Relaxed crystal structures

AgCNO (Cmcm), relaxed in rev-vdW-DF2:
{"group": "Cmcm", "cell": {"a": 4.133, "b": 10.769, "c": 5.765}, "sites": [["Ag", "4a", 0, 0, 0], ["C", "4c", 0, 0.1463, 0.25], ["O", "4c", 0, 0.371, 0.25], ["N", "4c", 0, 0.2565, 0.25]]}

Sr2O(CN2) (R-3m), relaxed in rev-vdW-DF2:
{"group": "R-3m", "cell": {"a": 3.795, "c": 24.278}, "sites": [["Sr", "6c", 0, 0, 0.2268], ["C", "3a", 0, 0, 0], ["O", "3b", 0, 0, 0.5], ["N", "6c", 0, 0, 0.0509]]}

Ba2(CN2)Br2 (C2/m), relaxed in rev-vdW-DF2:
{"group": "C2/m", "cell": {"a": 10.372, "b": 4.634, "c": 7.719, "beta": 96.52}, "sites": [["Ba", "4i", 0.3233, 0, 0.2157], ["C", "2a", 0, 0, 0], ["N", "4i", 0.1109, 0, 0.9544], ["Br", "4i", 0.3674, 0, 0.6525]]}

CuBC4N4 (P-43m), relaxed in rev-vdW-DF2:
{"group": "P-43m", "cell": {"a": 5.402}, "sites": [["Cu", "1a", 0, 0, 0], ["B", "1b", 0.5, 0.5, 0.5], ["C", "4e", 0.3306, 0.3306, 0.3306], ["N", "4e", 0.2066, 0.2066, 0.2066]]}

CaZn(CO3)2 (R-3), relaxed in rev-vdW-DF2:
{"group": "R-3", "cell": {"a": 4.837, "c": 15.99}, "sites": [["Ca", "3a", 0, 0, 0], ["Zn", "3b", 0, 0, 0.5], ["C", "6c", 0, 0, 0.2426], ["O", "18f", 0.0246, 0.2792, 0.2441]]}

Sr2O(CN2) (Ibam), relaxed in rev-vdW-DF2:
{"group": "Ibam", "cell": {"a": 6.797, "b": 8.852, "c": 6.48}, "sites": [["Sr", "8j", 0.1646, 0.153, 0], ["O", "4a", 0, 0, 0.25], ["C", "4b", 0.5, 0, 0.25], ["N", "8g", 0, 0.36, 0.25]]}

Sr2O(CN2) (C2/c), relaxed in rev-vdW-DF2:
{"group": "C2/c", "cell": {"a": 10.504, "b": 6.793, "c": 6.484, "beta": 123.27}, "sites": [["Sr", "8f", 0.1531, 0.1651, 0.1523], ["O", "4e", 0, -0.0199, 0.25], ["C", "4e", 0, 0.4919, 0.25], ["N", "8f", 0.3616, 0.0118, 0.5906]]}
